Relaxed surfaces of PbSiAgLiS4 (I-4)

Miller indices refer to the conventional cell with roughly a = 6.5 Å, c = 7.6 Å. A slab's termination, or an adsorbate's site, needn't be the most stable one. Unless it was free, the lattice is the bulk crystal's, which may come from another functional.

A (101) slab (6 Ag, 6 Li, 6 Pb, 24 S and 6 Si atoms), relaxed in r2SCAN+rVV10 with the first 18 atoms held:
48
Lattice="6.5875 0 0 0 10.0792 0 0 0 29.3775" pbc="T T F"
Pb 3.294 0.734 12.196
Pb 0 5.774 12.196
S 4.472 3.557 12.919
S 1.178 8.597 12.919
Ag 0 2.178 13.442
Ag 3.294 7.217 13.442
S 5.29 0.263 14.585
S 1.996 5.303 14.585
Si 3.294 3.621 14.689
Si 0 8.661 14.689
S 2.116 1.861 14.883
S 5.409 6.901 14.883
Li 3.294 0.025 15.935
Li 0 5.064 15.935
S 4.591 3.763 16.368
S 1.298 8.802 16.368
Pb 0 1.468 17.182
Pb 3.294 6.508 17.182
Pb 0.141 10.066 7.692
S 1.18 2.747 7.823
S 4.538 8.044 7.868
Ag 3.273 1.969 8.841
Ag 6.435 6.804 8.775
Si 0.095 2.945 9.629
Si 3.317 7.921 9.603
S 5.359 4.571 9.658
S 2.038 6.236 9.72
S 2.037 9.66 9.694
S 5.407 1.172 9.764
Li 3.27 4.433 10.876
Li 6.556 9.333 11.006
S 1.366 2.955 11.345
S 4.564 8.008 11.348
S 1.106 4.233 17.999
S 4.496 9.436 18.065
Ag 6.366 7.748 18.446
Ag 3.32 3.221 18.541
S 2.017 7.533 19.634
S 1.789 0.863 19.658
S 5.117 5.861 19.673
S 5.347 2.472 19.841
Si 6.546 4.304 19.824
Si 3.171 9.288 19.76
Li 6.088 0.125 20.299
Li 3.002 5.849 20.91
S 1.219 4.317 21.5
Pb 3.18 2.094 21.624
S 4.208 9.467 21.571

A (100) slab (4 Ag, 4 Li, 4 Pb, 16 S and 4 Si atoms), relaxed in r2SCAN+rVV10:
32
Lattice="6.5875 0 0 0 7.6285 0 0 0 26.8966" pbc="T T F"
S 1.108 2.39 7.15
S 5.603 5.267 7.185
Si 0.061 3.821 8.303
Ag 3.135 2.314 8.505
Li 3.693 5.145 8.623
Pb 0.025 7.518 8.704
S 5.273 2.729 9.606
S 1.413 4.94 9.591
S 4.479 6.467 10.526
S 1.959 1.245 10.7
Li 6.476 2.014 11.729
Ag 0.057 5.763 11.69
Si 3.28 0.034 11.826
Pb 3.223 3.756 11.89
S 4.564 1.237 13.013
S 2.133 6.406 13.107
S 1.161 2.592 13.79
S 5.317 5.051 13.883
Pb 0.071 7.571 15.006
Si 0.014 3.848 15.071
Ag 3.237 1.948 15.206
Li 3.405 5.828 15.167
S 1.334 5.06 16.196
S 5.402 2.653 16.37
S 1.88 1.125 17.306
S 4.608 6.543 17.29
Pb 3.268 3.704 18.193
Li 6.188 1.331 18.274
Ag 0.158 6.128 18.392
Si 3.233 0.007 18.594
S 4.278 1.453 19.712
S 2.185 6.205 19.746

A (101) slab (3 Ag, 3 Li, 3 Pb, 12 S and 3 Si atoms), relaxed in r2SCAN+rVV10 with the first 8 atoms held:
24
Lattice="6.0205 0 0 2.4165 5.5142 0 0 0 28.5636" pbc="T T F"
Pb 3.604 2.355 12.196
S 6.617 1.797 12.919
Ag 6.614 4.323 13.442
S 2.906 4.284 14.585
Si 1.187 0.776 14.689
S 3.305 0.753 14.883
Li 4.198 2.744 15.935
S 6.379 1.785 16.368
Pb 0.21 0.064 7.514
S 5.483 4.818 7.566
Ag 2.75 1.488 8.813
Si 5.975 3.864 9.412
S 5.331 1.826 9.491
S 2.124 3.803 9.517
Li 0.491 0.238 11.127
S 5.244 4.916 11.087
Pb 7.283 4.634 17.516
S 4.044 4.069 17.957
Si 4.646 3.047 19.735
S 4.162 0.967 19.784
S 6.803 3.015 19.762
Ag 1.62 0.729 20.019
Li 7.639 4.742 21.173
S 3.953 4.144 21.397

A (001) slab (3 Ag, 3 Li, 3 Pb, 12 S and 3 Si atoms), relaxed in r2SCAN+rVV10 with the first 10 atoms held:
24
Lattice="6.5875 0 0 0 6.5875 0 0 0 25.8627" pbc="T T F"
Ag 3.294 0 11.024
Li 0 3.294 11.024
S 4.591 2.116 11.727
S 1.996 4.472 11.727
Pb 0 0 12.931
Si 3.294 3.294 12.931
S 2.116 1.996 14.136
S 4.472 4.591 14.136
Li 3.294 0 14.838
Ag 0 3.294 14.838
S 5.304 1.279 7.905
Ag 0 3.294 7.892
S 1.283 5.308 7.905
Si 0 0 9.02
Pb 3.294 3.294 9.356
S 1.188 1.257 10.328
S 5.4 5.331 10.328
S 5.31 1.167 15.547
S 1.277 5.42 15.547
Pb 3.294 3.294 16.471
Si 0 0 16.875
S 1.238 1.333 17.948
S 5.35 5.255 17.948
Li 0 3.294 18.236

A (110) slab (6 Ag, 6 Li, 6 Pb, 24 S and 6 Si atoms), relaxed in r2SCAN+rVV10:
48
Lattice="7.6285 0 0 0 9.3162 0 0 0 28.3942" pbc="T T F"
S 2.332 4.791 7.816
S 6.241 9.237 7.821
Li 2.871 2.529 7.892
Ag 6.666 2.472 8.423
S 1.218 1.617 9.333
S 5.043 6.351 9.357
Si 3.612 4.798 9.482
Si 7.565 9.211 9.458
S 4.592 2.899 9.565
Pb 0.16 5.014 9.643
S 1.225 7.555 9.563
Pb 4.052 8.95 9.656
S 6.426 0.083 11.283
S 2.517 4.853 11.33
Ag 1.745 2.379 11.733
Li 5.54 2.335 11.812
Ag 5.543 6.948 11.831
Li 1.745 7.09 11.917
S 6.304 4.566 12.448
S 2.514 9.29 12.447
S 4.936 1.744 14.135
Si 3.711 0 14.197
Pb 7.578 0 14.197
S 1.101 2.908 14.221
Pb 3.757 4.658 14.197
Si 7.514 4.658 14.197
S 1.101 6.408 14.173
S 4.936 7.573 14.259
S 2.514 0.026 15.947
S 6.304 4.75 15.946
Li 1.745 2.226 16.478
Ag 5.543 2.368 16.563
Li 5.54 6.981 16.583
Ag 1.745 6.937 16.661
S 2.517 4.463 17.064
S 6.426 9.234 17.111
Pb 4.052 0.366 18.738
S 1.225 1.762 18.832
Pb 0.16 4.303 18.751
S 4.592 6.417 18.829
Si 7.565 0.105 18.936
Si 3.612 4.519 18.912
S 5.043 2.965 19.037
S 1.218 7.7 19.061
Ag 6.666 6.844 19.971
Li 2.871 6.787 20.502
S 6.241 0.079 20.574
S 2.332 4.525 20.578
